Relaxed structures from a DFT study of one Ar atom in amorphous Si2N2O

They can include metastable forms, forms that only their symmetry keeps from distorting, and reference structures, such as a clean host or a free molecule. Many lattices were held, and may come from another functional. Learned potentials proposed many of the starting structures, and made any amorphous part.

A cell of the film with one added Ar (1 Ar, 44 N, 22 O and 44 Si atoms), relaxed in r2SCAN+rVV10:
111
Lattice="11.2643 -0.0167 0.0338 -0.0167 10.9049 0.0564 0.0338 0.0564 10.6655" pbc="T T T"
Si 6.058 7.432 0.216
N 0.852 2.803 0.283
N 2.376 8.088 0.339
Si 0.91 8.991 0.354
Si 8.777 5.922 0.488
Si 0.303 1.155 0.631
O 1.702 5.389 0.578
N 7.087 6.241 0.901
N 3.442 3.245 0.985
N 6.521 10.69 1.027
Si 4.985 9.837 1.112
N 1.188 10.559 1.112
Si 1.828 3.872 1.171
Si 6.514 4.7 1.259
Si 1.856 6.82 1.361
O 5.322 8.256 1.431
O 5.685 2.284 1.648
N 0.325 7.706 1.608
N 9.631 5.671 1.949
O 10.644 1.152 1.975
Si 6.695 1.058 2.106
O 7.657 3.936 2.063
O 8.222 1.551 2.233
O 5.098 4.838 2.17
N 3.963 10.641 2.176
Si 4.464 3.102 2.305
Si 2.284 10.449 2.492
N 2.863 6.49 2.746
O 1.393 3.999 2.765
Si 10.474 6.956 2.765
Si 9.435 0.729 2.933
O 8.81 10.126 2.936
Si 8.797 4.575 3.004
Si 4.403 5.979 3.326
O 2.147 9.026 3.329
O 9.161 7.702 3.41
O 2.365 0.694 3.577
N 6.012 0.733 3.559
N 10.051 3.636 3.568
Si 4.143 0.69 3.672
N 4.117 2.525 3.809
Si 0.297 4.434 3.915
Si 2.977 7.788 3.936
N 4.709 7.512 4.018
N 0.071 6.206 4.147
Si 8.447 8.997 4.057
O 7.846 5.12 4.212
N 9.878 1.02 4.572
N 4.905 4.993 4.6
N 6.811 9.148 4.669
Si 10.15 2.653 4.962
Si 6.25 10.781 5.007
Si 4.652 3.4 5.162
Si 6.545 5.059 5.186
N 4.484 10.782 5.221
Si 5.765 7.95 5.321
N 0.361 3.485 5.412
N 9.283 9.418 5.427
N 2.371 7.315 5.472
Si 0.727 6.877 5.694
N 6.285 3.404 5.794
Si 9.143 0.142 5.92
N 6.722 6.622 5.956
N 7.42 0.668 6.065
N 9.012 2.839 6.171
O 3.578 3.223 6.354
Si 7.404 2.352 6.559
N 4.636 8.464 6.562
Si 3.851 10.056 6.595
N 0.141 8.168 6.736
O 0.821 5.651 6.759
O 2.213 9.996 6.849
Si 3.395 7.292 6.889
Si 9.845 8.849 6.888
Si 0.579 4.077 7.014
O 8.871 5.359 7.107
N 3.873 5.75 7.371
Si 7.722 6.508 7.364
N 10.003 10.558 7.434
Si 9.12 3.798 7.56
O 4.56 0.092 7.659
Si 3.265 4.1 7.696
N 8.657 7.941 7.817
Si 1.314 8.939 7.826
N 1.727 3.502 8.149
N 7.699 3.05 8.21
N 10.629 3.665 8.233
N 2.647 7.977 8.316
N 6.688 5.7 8.52
Si 4.952 5.692 8.738
O 6.741 0.128 9.021
Ar 2.348 0.832 8.968
N 4.303 4.084 9.002
Si 5.111 0.153 9.148
Si 10.412 10.655 9.094
Si 0.434 2.839 9.255
Si 7.26 4.254 9.322
N 0.426 9.425 9.304
Si 8.687 8.325 9.503
N 10.949 1.229 9.698
Si 3.572 8.232 9.766
O 4.776 1.565 9.865
N 4.739 6.945 9.907
N 9.115 9.963 9.992
O 8.661 4.69 10.127
N 7.121 8.544 10.092
N 4.42 9.76 10.117
Si 4.644 3.097 10.307
O 9.492 7.182 10.326
Si 7.428 10.23 10.307
N 6.155 3.907 10.55

A cell of the film (44 N, 22 O and 44 Si atoms), relaxed in r2SCAN+rVV10:
110
Lattice="11.2643 -0.0167 0.0338 -0.0167 10.9049 0.0564 0.0338 0.0564 10.6655" pbc="T T T"
N 0.908 2.765 0.238
Si 6.056 7.443 0.17
N 2.362 8.041 0.315
Si 0.917 8.965 0.339
Si 8.78 5.945 0.446
Si 0.385 1.111 0.57
O 1.656 5.375 0.563
N 7.085 6.244 0.841
N 3.45 3.304 0.986
N 6.495 10.703 0.975
Si 4.975 9.829 1.097
N 1.241 10.529 1.087
Si 1.824 3.864 1.151
Si 6.522 4.698 1.209
Si 1.843 6.796 1.352
O 5.332 8.251 1.403
O 5.675 2.276 1.624
N 0.324 7.702 1.606
O 10.625 1.099 1.849
N 9.632 5.672 1.907
O 7.657 3.939 2.028
Si 6.688 1.05 2.076
O 5.124 4.851 2.14
O 8.217 1.544 2.184
N 3.98 10.62 2.191
Si 4.476 3.117 2.289
Si 2.304 10.432 2.489
O 1.39 3.977 2.74
N 2.87 6.473 2.726
Si 10.468 6.947 2.748
Si 9.437 0.709 2.856
O 8.796 10.11 2.887
Si 8.803 4.574 2.962
Si 4.422 5.981 3.299
O 2.146 9.013 3.322
O 9.146 7.685 3.381
N 6.024 0.726 3.542
N 10.051 3.625 3.526
O 2.375 0.686 3.566
Si 4.155 0.692 3.667
N 4.132 2.526 3.787
Si 0.297 4.415 3.883
Si 2.973 7.769 3.921
N 4.706 7.512 4.008
Si 8.438 8.989 4.019
N 0.067 6.182 4.128
O 7.871 5.132 4.179
N 9.882 1.006 4.5
N 4.938 4.99 4.562
N 6.809 9.149 4.655
Si 10.157 2.631 4.912
Si 6.258 10.785 4.999
Si 4.697 3.398 5.125
Si 6.572 5.065 5.153
N 4.494 10.819 5.242
Si 5.758 7.96 5.314
N 0.378 3.444 5.359
N 9.297 9.402 5.376
N 2.367 7.3 5.453
Si 0.733 6.829 5.681
N 6.327 3.406 5.76
Si 9.17 0.126 5.866
N 6.73 6.626 5.935
N 7.446 0.662 6.044
N 9.051 2.821 6.148
O 3.632 3.22 6.316
Si 7.439 2.349 6.533
N 4.614 8.498 6.545
Si 3.775 10.085 6.582
O 0.878 5.58 6.724
N 0.125 8.101 6.726
Si 9.849 8.822 6.839
O 2.131 9.985 6.813
Si 3.394 7.294 6.865
Si 0.626 4.002 6.965
O 8.898 5.346 7.098
N 3.888 5.751 7.33
Si 7.737 6.495 7.339
N 10.046 10.533 7.37
Si 9.171 3.78 7.544
O 4.257 0.167 7.716
Si 3.302 4.082 7.654
N 8.649 7.942 7.778
Si 1.29 8.913 7.805
N 1.794 3.385 8.078
N 7.738 3.039 8.186
N 10.688 3.613 8.204
N 2.636 7.968 8.288
N 6.695 5.688 8.487
Si 4.961 5.702 8.7
O 6.553 0.184 8.98
N 4.308 4.106 8.982
Si 10.442 10.633 9.031
Si 4.916 0.188 9.156
Si 0.534 2.772 9.193
Si 7.271 4.244 9.288
N 0.41 9.379 9.293
Si 8.655 8.369 9.454
N 11.152 1.146 9.595
Si 3.548 8.216 9.744
O 4.502 1.571 9.881
N 4.739 6.951 9.867
N 9.051 10.037 9.88
N 7.081 8.579 10.021
O 8.672 4.708 10.086
N 4.344 9.755 10.126
Si 7.347 10.28 10.205
Si 4.604 3.117 10.292
O 9.46 7.244 10.311
N 6.164 3.869 10.514

A cell of the film with one added Ar (1 Ar, 44 N, 22 O and 44 Si atoms), relaxed in r2SCAN+rVV10:
111
Lattice="10.8818 0.0427 0.0285 0.0427 10.5321 -0.1121 0.0285 -0.1121 10.9284" pbc="T T T"
Si 2.869 0.16 0.121
Si 0.625 2.392 0.187
N 9.364 5.244 0.305
Si 3.949 6.092 0.267
Si 7.228 10.527 0.494
Si 8.86 3.593 0.619
N 7.094 6.496 1.095
N 4.522 7.505 1.211
Si 1.76 4.325 1.284
O 6.578 9.343 1.338
Ar 4.814 2.53 1.39
N 3.41 4.946 1.442
O 7.518 1.27 1.529
Si 8.659 6.352 1.542
N 9.547 7.926 1.488
N 1.841 8.018 1.6
N 3.522 10.481 1.556
Si 6.212 7.732 1.697
Si 3.427 8.709 1.82
N 0.926 2.881 1.854
O 0.892 5.56 1.883
N 8.999 3.083 2.336
Si 1.369 6.852 2.744
Si 7.773 1.963 2.965
O 0.074 9.79 3.019
Si 10.564 3.048 3.084
Si 3.736 5.242 3.127
O 8.869 5.836 3.137
Si 10.046 8.487 3.062
Si 3.423 0.23 3.39
N 6.455 7.943 3.445
N 3.669 9.089 3.495
N 5.318 5.36 3.706
N 2.772 6.569 3.678
O 1.976 0.793 3.819
N 0.065 7.194 3.813
N 7.196 0.477 3.908
N 2.9 3.99 3.914
O 10.45 1.705 4.037
N 6.762 2.866 4.053
O 8.846 8.863 4.067
Si 7.298 9.306 4.097
Si 0.489 0.347 4.247
N 10.906 4.351 4.19
Si 9.99 5.832 4.337
N 4.37 1.328 4.366
Si 6.014 6.714 4.588
Si 3.399 7.851 4.598
Si 6.066 1.444 4.75
Si 6.084 4.261 4.79
Si 3.548 2.783 4.951
Si 1.523 4.292 5.006
N 4.775 7.386 5.527
N 6.936 5.559 5.554
O 6.771 9.274 5.641
N 2.061 2.88 5.819
N 0.539 10.379 5.801
N 4.914 3.463 5.877
N 2.67 8.465 5.994
O 1.315 5.521 6.105
N 9.553 5.902 6.119
O 9.298 1.364 6.46
N 6.4 1.308 6.608
O 7.987 3.54 6.565
Si 1.318 9.101 6.703
Si 8.095 5.183 6.781
Si 4.13 8.202 6.859
Si 0.115 6.213 7.02
Si 6.413 10.065 6.983
Si 8.013 2.057 7.129
O 0.355 7.834 7.105
Si 10.696 0.906 7.156
Si 5.12 2.554 7.324
N 4.78 9.737 7.393
Si 2.162 2.745 7.478
N 3.606 1.765 7.602
O 0.719 2.055 7.834
O 6.595 7.097 7.878
N 7.65 9.594 8.079
N 2.003 9.927 8.115
O 2.362 4.179 8.228
O 3.993 7.311 8.212
Si 3.528 0.181 8.297
N 10.297 -0.011 8.551
N 8.01 5.093 8.607
N 5.872 3.124 8.742
N 10.903 5.607 8.706
N 8.119 1.637 8.76
Si 7.462 8.107 8.9
Si 5.358 7.016 9.011
Si 8.698 0.056 9.076
Si 1.538 4.981 9.415
Si 0.795 10.082 9.383
Si 6.604 4.526 9.602
Si 9.329 5.756 9.571
N 8.857 7.443 9.649
Si 6.837 2.107 9.779
O 3.851 0.565 9.854
N 5.223 5.59 9.944
O 6.091 8.233 9.854
N 0.36 8.62 10.228
N 2.406 6.291 10.262
O 6.335 0.688 10.398
O 2.881 8.97 10.5
N 1.436 3.753 10.596
N 8.7 9.953 10.586
N 1.312 0.727 10.686
O 9.938 2.427 10.795
N 7.315 3.415 10.781
Si 1.744 7.81 10.817
Si 9.62 8.485 10.821

A cell of the film with one added Ar (1 Ar, 44 N, 22 O and 44 Si atoms), relaxed in r2SCAN+rVV10:
111
Lattice="10.8818 0.0427 0.0285 0.0427 10.5321 -0.1121 0.0285 -0.1121 10.9284" pbc="T T T"
Si 2.824 0.137 0.094
Si 0.696 2.394 0.331
N 9.222 5.298 0.279
Si 7.171 0.104 0.626
Si 8.872 3.574 0.578
Si 2.267 5.041 0.678
Si 5.192 6.097 0.772
N 6.849 6.477 1.322
N 4.699 7.679 1.333
N 3.889 5.09 1.385
O 7.265 1.407 1.543
Si 8.547 6.311 1.549
N 9.358 7.91 1.507
O 6.75 9.441 1.458
N 3.491 10.5 1.527
N 1.874 7.955 1.606
Si 3.424 8.727 1.793
N 0.874 2.434 1.95
O 1.279 5.414 1.924
Si 6.266 7.977 1.95
N 8.985 3.048 2.279
Si 1.44 6.794 2.767
O 0.099 9.717 2.935
Si 7.761 2.003 2.955
Si 10.577 2.886 3.021
Si 10.035 8.445 3.05
Si 3.777 5.268 3.134
O 8.781 5.775 3.109
Si 3.386 0.229 3.35
N 3.688 9.102 3.475
N 6.596 8.017 3.61
N 2.83 6.591 3.725
N 10.915 7.124 3.73
N 5.335 5.451 3.775
O 1.958 0.694 3.915
N 2.937 4.001 3.853
N 7.227 0.553 3.977
N 6.772 2.935 3.985
O 10.344 1.618 4.114
N 10.88 4.264 4.103
O 8.947 8.919 4.143
Si 0.435 0.278 4.209
N 4.37 1.327 4.242
Si 7.418 9.417 4.237
Si 9.973 5.725 4.255
Si 3.448 7.897 4.614
Si 6.053 6.764 4.699
Si 6.025 1.562 4.751
Si 3.542 2.746 4.832
Si 6.102 4.279 4.76
Si 1.506 4.239 4.895
N 6.906 5.542 5.626
N 4.828 7.503 5.582
N 2.079 2.849 5.72
N 5.003 3.251 5.732
O 6.889 9.303 5.753
N 0.449 10.228 5.752
O 1.272 5.461 6.018
N 9.538 5.861 6.019
N 2.672 8.44 6.013
O 9.146 1.158 6.441
O 8.074 3.487 6.523
N 6.372 1.307 6.641
Si 8.137 5.125 6.735
Si 1.29 9.037 6.695
Si 0.076 6.143 6.938
Si 4.12 8.267 6.918
Si 6.4 10.108 7.034
Si 10.581 0.749 7.073
Si 7.987 2.02 7.127
O 0.357 7.747 7.1
Ar 4.052 5.241 7.182
Si 5.08 2.49 7.287
Si 2.033 2.638 7.366
N 4.76 9.802 7.375
N 3.536 1.764 7.594
O 0.595 1.937 7.631
O 6.503 7.217 7.933
N 1.962 9.887 8.103
O 1.993 4.032 8.166
N 7.6 9.667 8.169
Si 3.474 0.181 8.293
O 3.947 7.533 8.385
N 10.291 10.452 8.427
N 7.984 5.132 8.515
N 10.729 5.548 8.623
N 5.839 3.132 8.683
N 8.116 1.686 8.779
Si 7.41 8.183 8.94
Si 8.688 0.108 9.119
Si 5.322 7.139 9.121
Si 1.271 4.848 9.369
Si 0.759 10.085 9.38
Si 6.635 4.514 9.458
Si 9.241 5.806 9.528
N 8.772 7.48 9.697
O 3.851 0.496 9.841
Si 6.793 2.129 9.766
N 5.444 5.674 9.988
O 6.095 8.322 9.971
N 2.014 6.142 10.32
N 0.309 8.639 10.287
O 6.294 0.712 10.382
O 2.858 8.9 10.537
N 1.32 0.734 10.603
N 8.7 10.043 10.647
O 10.027 2.561 10.717
N 7.29 3.455 10.733
N 1.533 3.722 10.655
Si 1.682 7.761 10.833
Si 9.565 8.525 10.856

A cell of the film with one added Ar (1 Ar, 44 N, 22 O and 44 Si atoms), relaxed in r2SCAN+rVV10:
111
Lattice="10.8818 0.0427 0.0285 0.0427 10.5321 -0.1121 0.0285 -0.1121 10.9284" pbc="T T T"
Si 9.573 8.648 -0.06
Si 2.861 0.144 0.125
Si 0.736 2.433 0.336
N 9.26 5.319 0.301
Si 8.912 3.597 0.609
Si 7.245 0.118 0.655
Si 2.271 5.087 0.681
Si 5.211 6.144 0.786
Ar 4.652 2.53 1.266
N 6.878 6.505 1.331
N 3.869 5.204 1.405
N 4.733 7.725 1.362
N 9.389 7.938 1.529
O 6.798 9.454 1.468
O 7.384 1.406 1.584
Si 8.577 6.336 1.565
N 1.9 7.982 1.624
N 3.496 10.489 1.575
O 1.262 5.444 1.915
Si 3.449 8.739 1.855
N 0.896 2.505 1.955
Si 6.3 8.001 1.969
N 8.997 3.114 2.33
Si 1.452 6.811 2.772
Si 7.797 2.042 3.01
Si 10.604 2.936 3.038
O 0.113 9.748 2.985
O 8.806 5.812 3.129
Si 10.062 8.466 3.079
Si 3.795 5.293 3.154
Si 3.407 0.255 3.407
N 3.706 9.125 3.535
N 6.615 8.024 3.632
N 2.836 6.606 3.735
N 0.061 7.106 3.723
N 5.368 5.441 3.775
O 1.974 0.747 3.923
N 2.962 4.015 3.871
N 7.277 0.53 3.985
O 10.358 1.656 4.116
N 6.755 2.911 4.089
N 0.029 4.258 4.097
Si 0.457 0.325 4.242
O 8.978 8.903 4.197
N 4.393 1.355 4.346
Si 9.996 5.755 4.277
Si 7.451 9.397 4.269
Si 3.446 7.894 4.644
Si 6.068 6.756 4.704
Si 6.076 1.469 4.767
Si 6.081 4.294 4.84
Si 3.572 2.81 4.913
Si 1.535 4.272 4.918
N 6.941 5.564 5.636
N 4.819 7.443 5.594
N 2.078 2.872 5.749
O 6.867 9.324 5.768
N 0.501 10.309 5.796
N 4.901 3.488 5.897
O 1.312 5.503 6.032
N 9.566 5.883 6.039
N 2.679 8.444 6.043
O 9.213 1.236 6.472
O 8.064 3.513 6.547
N 6.366 1.332 6.644
Si 1.308 9.077 6.721
Si 8.163 5.15 6.754
Si 0.111 6.179 6.946
Si 4.123 8.197 6.932
Si 10.651 0.844 7.126
Si 8.003 2.042 7.14
O 0.355 7.791 7.106
Si 6.392 10.109 7.069
Si 5.085 2.561 7.33
Si 2.111 2.718 7.405
N 4.765 9.739 7.437
N 3.571 1.771 7.622
O 0.663 2.033 7.725
O 6.571 7.184 7.922
O 2.238 4.165 8.142
N 1.986 9.905 8.133
N 7.621 9.666 8.181
Si 3.5 0.183 8.322
O 3.98 7.28 8.287
N 8.043 5.128 8.542
N 10.29 -0.023 8.563
N 10.799 5.555 8.621
N 5.875 3.142 8.726
N 8.129 1.683 8.784
Si 7.43 8.173 8.951
Si 8.717 0.112 9.122
Si 5.363 7.058 9.077
Si 1.382 4.898 9.336
Si 0.79 10.116 9.412
Si 6.697 4.511 9.494
Si 9.302 5.812 9.543
N 8.807 7.488 9.71
Si 6.832 2.132 9.791
O 3.888 0.51 9.869
O 6.074 8.285 9.934
N 5.49 5.648 10.014
N 2.053 6.185 10.329
N 0.341 8.662 10.303
O 6.352 0.715 10.424
O 2.894 8.92 10.526
N 1.36 0.757 10.638
N 1.58 3.753 10.626
O 10.058 2.578 10.746
N 8.745 10.049 10.65
N 7.349 3.453 10.756
Si 1.721 7.794 10.847

A cell of the film with one added Ar (1 Ar, 44 N, 22 O and 44 Si atoms), relaxed in r2SCAN+rVV10:
111
Lattice="10.8818 0.0427 0.0285 0.0427 10.5321 -0.1121 0.0285 -0.1121 10.9284" pbc="T T T"
Si 9.532 8.66 -0.065
Si 2.839 0.161 0.082
Si 0.737 2.444 0.22
N 9.242 5.312 0.278
Si 8.89 3.583 0.546
Si 2.293 5.056 0.597
Si 7.147 0.108 0.655
Si 5.201 6.106 0.744
N 3.9 5.089 1.34
N 6.858 6.483 1.306
N 4.705 7.678 1.325
Si 8.555 6.321 1.542
N 9.356 7.928 1.511
O 6.745 9.432 1.468
N 3.519 10.515 1.521
O 7.189 1.422 1.566
N 1.884 7.984 1.578
N 0.968 2.521 1.828
O 1.273 5.456 1.798
Si 3.439 8.737 1.775
Si 6.265 7.968 1.954
N 9.003 3.029 2.235
Si 1.435 6.791 2.705
Si 7.705 2.062 2.942
Si 10.676 2.925 2.906
O 0.119 9.713 2.947
Si 10.04 8.459 3.049
Si 3.796 5.255 3.087
O 8.795 5.783 3.098
Si 3.43 0.225 3.364
N 3.713 9.089 3.459
N 6.604 8.022 3.612
N 5.343 5.461 3.738
N 2.811 6.562 3.675
N 0.051 7.107 3.677
N 2.996 3.976 3.819
O 2.002 0.672 3.913
N 0.155 4.342 3.89
N 7.278 0.56 3.985
O 10.485 1.63 3.97
N 6.592 2.918 3.985
Si 0.482 0.279 4.203
Si 10.013 5.752 4.22
O 8.961 8.912 4.168
Si 7.434 9.408 4.245
N 4.368 1.306 4.348
Si 3.411 7.871 4.576
Si 6.036 6.762 4.675
Si 6.039 1.47 4.753
Si 1.568 4.304 4.829
Si 5.997 4.295 4.82
Si 3.541 2.768 4.884
Ar 9.037 3.298 4.98
N 6.886 5.563 5.612
N 4.772 7.442 5.551
N 2.022 2.877 5.679
O 6.837 9.331 5.742
N 0.417 10.313 5.771
N 4.842 3.472 5.888
O 1.262 5.507 5.969
N 9.513 5.825 6.024
N 2.62 8.444 5.965
O 9.106 1.287 6.555
N 6.285 1.307 6.654
Si 1.248 9.065 6.667
Si 8.048 5.177 6.798
O 7.601 3.548 6.855
Si 0.063 6.163 6.905
Si 4.057 8.19 6.878
O 0.295 7.782 7.047
Si 10.573 0.845 7.118
Si 6.331 10.089 7.051
Si 7.853 2.029 7.247
Si 5.014 2.562 7.336
Si 2.048 2.725 7.336
N 4.7 9.722 7.398
N 3.492 1.763 7.568
O 0.603 2.041 7.674
O 6.535 7.185 7.887
O 2.191 4.185 8.046
N 1.927 9.879 8.085
O 3.935 7.262 8.229
N 7.564 9.662 8.172
Si 3.433 0.177 8.267
N 10.225 -0.015 8.562
N 8.001 5.17 8.58
N 10.767 5.572 8.594
N 5.743 3.115 8.791
N 8.02 1.659 8.867
Si 7.384 8.166 8.935
Si 5.313 7.051 9.033
Si 8.651 0.105 9.14
Si 1.37 4.92 9.265
Si 0.745 10.099 9.374
Si 6.647 4.492 9.49
Si 9.28 5.834 9.54
N 8.772 7.508 9.701
O 3.836 0.523 9.805
Si 6.699 2.114 9.851
O 6.018 8.275 9.9
N 5.451 5.647 9.972
N 2.067 6.19 10.264
N 0.304 8.657 10.282
O 6.218 0.681 10.443
N 1.59 3.752 10.518
O 2.875 8.926 10.503
N 1.331 0.747 10.575
O 10.053 2.604 10.656
N 8.677 10.057 10.67
N 7.287 3.45 10.769
Si 1.7 7.788 10.806

A cell of the film (44 N, 22 O and 44 Si atoms), relaxed in r2SCAN+rVV10:
110
Lattice="10.8818 0.0427 0.0285 0.0427 10.5321 -0.1121 0.0285 -0.1121 10.9284" pbc="T T T"
Si 2.867 0.179 0.118
Si 0.616 2.39 0.18
N 9.361 5.243 0.308
Si 3.966 6.066 0.269
Si 7.181 10.543 0.501
Si 8.847 3.593 0.614
N 7.095 6.501 1.092
N 4.519 7.49 1.214
Si 1.801 4.286 1.286
O 6.555 9.344 1.34
N 3.485 4.85 1.425
O 7.378 1.313 1.532
Si 8.658 6.354 1.544
N 9.547 7.928 1.495
N 3.549 10.525 1.544
N 1.843 8.033 1.605
Si 6.209 7.731 1.702
N 0.927 2.862 1.849
Si 3.437 8.727 1.796
O 0.959 5.543 1.878
N 8.997 3.051 2.324
Si 1.39 6.848 2.74
Si 7.748 1.969 2.957
O 0.08 9.785 3.026
Si 10.565 3.033 3.078
Si 3.761 5.223 3.114
O 8.873 5.827 3.134
Si 10.056 8.481 3.068
Si 3.438 0.244 3.378
N 6.469 7.942 3.448
N 3.691 9.1 3.471
N 5.332 5.361 3.709
N 2.805 6.568 3.654
O 1.987 0.782 3.826
N 0.077 7.179 3.803
N 7.215 0.478 3.916
N 2.901 3.991 3.909
O 10.461 1.702 4.045
N 6.761 2.87 4.059
O 8.859 8.85 4.082
Si 7.313 9.305 4.106
N 10.907 4.343 4.179
Si 0.498 0.344 4.253
Si 9.996 5.823 4.332
N 4.381 1.341 4.353
Si 6.024 6.714 4.59
Si 3.418 7.859 4.575
Si 6.075 1.443 4.753
Si 6.087 4.262 4.798
Si 3.552 2.787 4.948
Si 1.523 4.288 4.997
N 4.784 7.395 5.519
N 6.94 5.561 5.562
O 6.782 9.277 5.648
N 2.062 2.88 5.813
N 0.533 10.376 5.807
N 4.91 3.471 5.879
N 2.673 8.471 5.97
O 1.316 5.517 6.096
N 9.559 5.895 6.118
O 9.289 1.363 6.474
N 6.396 1.31 6.611
O 7.985 3.54 6.573
Si 1.322 9.097 6.695
Si 8.1 5.182 6.785
Si 4.127 8.205 6.847
Si 0.12 6.208 7.018
Si 6.411 10.068 6.988
Si 8.005 2.058 7.143
O 0.364 7.828 7.101
Si 10.688 0.901 7.162
Si 5.114 2.559 7.323
N 4.775 9.738 7.388
Si 2.158 2.747 7.473
N 3.601 1.765 7.592
O 0.718 2.051 7.832
O 6.592 7.103 7.881
N 7.643 9.602 8.093
N 1.999 9.917 8.114
O 2.354 4.181 8.225
O 3.984 7.312 8.2
Si 3.521 0.182 8.288
N 10.286 -0.007 8.564
N 8.012 5.098 8.612
N 5.863 3.133 8.738
N 10.905 5.611 8.712
N 8.1 1.644 8.777
Si 7.452 8.112 8.908
Si 5.347 7.022 9.006
Si 8.687 0.068 9.096
Si 1.539 4.978 9.424
Si 0.79 10.078 9.383
Si 6.6 4.531 9.6
Si 9.329 5.765 9.576
N 8.85 7.455 9.659
O 3.836 0.578 9.841
Si 6.806 2.112 9.79
N 5.224 5.595 9.935
O 6.076 8.238 9.854
N 0.356 8.62 10.235
N 2.412 6.284 10.282
O 6.292 0.691 10.39
O 2.887 8.975 10.522
N 1.443 3.742 10.596
N 8.68 9.975 10.613
N 1.304 0.725 10.681
O 9.93 2.435 10.784
N 7.287 3.42 10.794
Si 1.745 7.81 10.826
Si 9.61 8.499 10.834

A cell of the film (44 N, 22 O and 44 Si atoms), relaxed in r2SCAN+rVV10:
110
Lattice="10.8818 0.0427 0.0285 0.0427 10.5321 -0.1121 0.0285 -0.1121 10.9284" pbc="T T T"
Si 2.837 0.15 0.1
Si 0.7 2.417 0.305
N 9.231 5.299 0.279
Si 7.17 0.113 0.643
Si 8.873 3.576 0.579
Si 2.271 5.041 0.655
Si 5.192 6.093 0.76
N 6.851 6.477 1.308
N 4.695 7.673 1.339
N 3.889 5.081 1.373
O 6.746 9.427 1.441
Si 8.549 6.316 1.543
N 9.356 7.92 1.513
N 3.51 10.515 1.538
O 7.222 1.412 1.576
N 1.875 7.98 1.605
Si 3.434 8.737 1.805
N 0.859 2.488 1.924
O 1.272 5.422 1.89
Si 6.263 7.969 1.945
N 8.957 3.059 2.291
Si 1.442 6.794 2.744
Si 7.736 2.022 2.979
Si 10.568 2.905 3.013
O 0.078 9.729 2.967
Si 3.78 5.252 3.124
O 8.781 5.785 3.104
Si 10.037 8.443 3.062
Si 3.394 0.251 3.373
N 3.695 9.117 3.488
N 6.592 7.999 3.607
N 2.835 6.587 3.691
N 0.043 7.079 3.692
N 5.346 5.415 3.755
O 1.952 0.717 3.89
N 2.93 3.993 3.851
N 7.254 0.506 3.967
O 10.34 1.637 4.102
N 6.728 2.89 4.082
N 10.877 4.275 4.094
Si 0.435 0.305 4.222
O 8.952 8.867 4.185
Si 7.426 9.371 4.249
N 4.37 1.344 4.322
Si 9.972 5.732 4.25
Si 3.433 7.884 4.599
Si 6.044 6.733 4.68
Si 6.052 1.444 4.751
Si 6.052 4.273 4.827
Si 3.542 2.792 4.894
Si 1.5 4.245 4.889
N 6.913 5.544 5.621
N 4.796 7.431 5.563
N 2.042 2.847 5.723
O 6.843 9.304 5.75
N 0.473 10.292 5.777
N 4.865 3.475 5.88
O 1.282 5.481 5.999
N 9.541 5.862 6.014
N 2.655 8.434 5.998
O 9.175 1.21 6.459
O 8.042 3.493 6.532
N 6.333 1.314 6.624
Si 8.138 5.13 6.733
Si 1.285 9.057 6.69
Si 0.086 6.16 6.92
Si 4.093 8.18 6.898
Si 6.363 10.09 7.05
Si 10.615 0.821 7.109
Si 7.969 2.024 7.126
O 0.335 7.771 7.076
Si 5.049 2.544 7.306
Si 2.074 2.699 7.38
N 4.733 9.721 7.411
N 3.536 1.753 7.591
O 0.629 2.012 7.704
O 6.539 7.17 7.901
O 2.201 4.149 8.114
N 1.956 9.879 8.11
N 7.586 9.654 8.17
Si 3.466 0.166 8.291
O 3.946 7.262 8.253
N 8.018 5.115 8.521
N 10.253 -0.039 8.552
N 10.774 5.549 8.603
N 5.838 3.13 8.699
N 8.085 1.669 8.772
Si 7.392 8.159 8.935
Si 8.678 0.103 9.115
Si 5.326 7.043 9.051
Si 1.356 4.886 9.315
Si 0.758 10.094 9.391
Si 6.665 4.495 9.464
Si 9.274 5.803 9.524
N 8.772 7.48 9.697
O 3.85 0.51 9.836
Si 6.779 2.119 9.775
O 6.032 8.269 9.912
N 5.461 5.631 9.983
N 2.043 6.164 10.316
N 0.308 8.644 10.287
O 6.285 0.706 10.399
O 2.871 8.914 10.525
N 1.327 0.74 10.614
N 1.552 3.731 10.596
O 10.023 2.565 10.712
N 7.301 3.438 10.739
N 8.694 10.05 10.651
Si 1.694 7.777 10.831
Si 9.563 8.531 10.858
